Relaxed surfaces of Tb2S2Te (Immm)

Miller indices refer to the conventional cell with roughly a = 4.1 Å, b = 5.4 Å, c = 13.7 Å. A slab's termination, or an adsorbate's site, needn't be the most stable one. Unless it was free, the lattice is the bulk crystal's, which may come from another functional.

A (011) slab (6 S, 6 Tb and 3 Te atoms), relaxed in r2SCAN:
15
Lattice="4.2128 0 0 2.1064 7.2825 0 0 0 28.3095" pbc="T T F"
S 2.106 5.396 7.747
Tb 4.213 3.986 8.548
Te 2.106 1.733 8.955
Tb 2.106 6.993 9.923
S 4.213 5.397 10.742
S 4.213 0.364 12.637
Tb 4.213 6.057 13.391
Te 2.106 3.955 14.155
Tb 4.213 1.854 14.919
S 2.106 0.264 15.672
S 4.213 2.514 17.567
Tb 2.106 0.918 18.386
Te 2.106 6.178 19.354
Tb 4.213 3.924 19.762
S 2.106 2.515 20.562

A (103) slab (10 S, 10 Tb and 5 Te atoms), relaxed in r2SCAN:
25
Lattice="5.3671 0 0 -2.6835 9.261 0 0 0 28.3942" pbc="T T F"
S 0 4.266 7.534
Te 2.684 7.854 7.977
Tb 2.684 4.791 8.135
Tb 0 1.667 8.194
S 2.684 2.033 8.409
S 0 1.523 10.838
Tb 2.684 8.018 11.03
Te 2.684 4.941 11.119
Tb 2.684 1.861 11.151
S 0 8.414 11.454
S 2.684 7.868 13.815
Te 2.684 2.075 14.197
Tb 2.684 5.172 14.219
Tb 0 8.238 14.175
S 0 5.542 14.58
S 2.684 4.996 16.94
Tb 2.684 2.288 17.244
Te 0 8.469 17.276
Tb 0 5.392 17.364
S 0 2.626 17.556
S 2.684 2.116 19.985
Tb 0 2.482 20.2
Tb 0 8.619 20.259
Te 0 5.556 20.417
S 2.684 9.144 20.86
